Relaxed surfaces of W10C9Ga2 (P-6m2)

Miller indices refer to the conventional cell with roughly a = 2.9 Å, c = 32.4 Å. A slab's termination, or an adsorbate's site, needn't be the most stable one. Unless it was free, the lattice is the bulk crystal's, which may come from another functional.

A (0001) slab with H added as an adsorbate (C63Ga14HW70), relaxed in r2SCAN with the first 77 atoms held:
148
Lattice="-1.4548 7.5592 0 -7.2738 2.5197 0 0 0 44.6112" pbc="T T F"
Ga 0 0 6.051
Ga -4.364 2.52 6.051
Ga -1.455 2.52 6.051
Ga -5.819 5.039 6.051
Ga -2.91 5.039 6.051
Ga -7.274 7.559 6.051
Ga -4.364 7.559 6.051
W -1.455 0.84 8.317
W -5.819 3.36 8.317
W -2.91 3.36 8.317
W -7.274 5.879 8.317
W -4.364 5.879 8.317
W -1.455 5.879 8.317
W -5.819 8.399 8.317
C -2.91 1.68 9.682
C -7.274 4.2 9.682
C -4.364 4.2 9.682
C -1.455 4.2 9.682
C -5.819 6.719 9.682
C -2.91 6.719 9.682
C -7.274 9.239 9.682
W -1.455 0.84 11.131
W -5.819 3.36 11.131
W -2.91 3.36 11.131
W -7.274 5.879 11.131
W -4.364 5.879 11.131
W -1.455 5.879 11.131
W -5.819 8.399 11.131
C -2.91 1.68 12.533
C -7.274 4.2 12.533
C -4.364 4.2 12.533
C -1.455 4.2 12.533
C -5.819 6.719 12.533
C -2.91 6.719 12.533
C -7.274 9.239 12.533
W -1.455 0.84 13.97
W -5.819 3.36 13.97
W -2.91 3.36 13.97
W -7.274 5.879 13.97
W -4.364 5.879 13.97
W -1.455 5.879 13.97
W -5.819 8.399 13.97
C -2.91 1.68 15.376
C -7.274 4.2 15.376
C -4.364 4.2 15.376
C -1.455 4.2 15.376
C -5.819 6.719 15.376
C -2.91 6.719 15.376
C -7.274 9.239 15.376
W -1.455 0.84 16.804
W -5.819 3.36 16.804
W -2.91 3.36 16.804
W -7.274 5.879 16.804
W -4.364 5.879 16.804
W -1.455 5.879 16.804
W -5.819 8.399 16.804
C -2.91 1.68 18.217
C -7.274 4.2 18.217
C -4.364 4.2 18.217
C -1.455 4.2 18.217
C -5.819 6.719 18.217
C -2.91 6.719 18.217
C -7.274 9.239 18.217
W -1.455 0.84 19.639
W -5.819 3.36 19.639
W -2.91 3.36 19.639
W -7.274 5.879 19.639
W -4.364 5.879 19.639
W -1.455 5.879 19.639
W -5.819 8.399 19.639
C -2.91 1.68 21.056
C -7.274 4.2 21.056
C -4.364 4.2 21.056
C -1.455 4.2 21.056
C -5.819 6.719 21.056
C -2.91 6.719 21.056
C -7.274 9.239 21.056
W -1.455 0.84 22.473
W -5.819 3.36 22.473
W -2.91 3.36 22.473
W -7.274 5.879 22.473
W -4.364 5.879 22.473
W -1.455 5.879 22.473
W -5.819 8.399 22.473
C -2.91 1.68 23.896
C -7.274 4.2 23.896
C -4.364 4.2 23.896
C -1.455 4.2 23.896
C -5.819 6.719 23.896
C -2.909 6.719 23.896
C -7.274 9.239 23.896
W -1.455 0.84 25.308
W -5.819 3.36 25.308
W -2.91 3.36 25.308
W -7.274 5.879 25.308
W -4.364 5.879 25.308
W -1.455 5.879 25.308
W -5.819 8.399 25.308
C -2.909 1.679 26.736
C -7.274 4.2 26.737
C -4.365 4.2 26.736
C -1.454 4.2 26.736
C -5.819 6.719 26.737
C -2.909 6.719 26.737
C -7.274 9.239 26.737
W -1.455 0.839 28.145
W -5.82 3.36 28.145
W -2.91 3.36 28.142
W -7.274 5.879 28.145
W -4.364 5.88 28.145
W -1.454 5.88 28.145
W -5.819 8.399 28.145
C -2.91 1.677 29.579
C -7.275 4.199 29.583
C -4.366 4.201 29.579
C -1.452 4.2 29.579
C -5.819 6.719 29.583
C -2.908 6.718 29.583
C -7.274 9.241 29.583
W -1.456 0.837 30.988
W -5.821 3.362 30.988
W -2.91 3.36 30.97
W -7.272 5.878 30.985
W -4.364 5.882 30.985
W -1.452 5.88 30.988
W -5.822 8.398 30.985
C -2.912 1.667 32.427
C -7.286 4.189 32.437
C -4.375 4.208 32.427
C -1.442 4.204 32.427
C -5.819 6.719 32.447
C -2.895 6.714 32.437
C -7.277 9.255 32.437
W -2.91 3.36 33.731
W -1.463 0.827 33.822
W -5.826 3.373 33.822
W -7.277 5.86 33.804
W -4.346 5.887 33.804
W -1.44 5.879 33.822
W -5.835 8.411 33.804
Ga 0 0 36.023
Ga -1.601 2.482 35.992
Ga -4.323 2.665 35.992
Ga -2.804 4.931 35.992
Ga -5.572 5.183 36.113
Ga -7.273 7.274 36.113
Ga -4.612 7.701 36.113
H 0 0 37.567
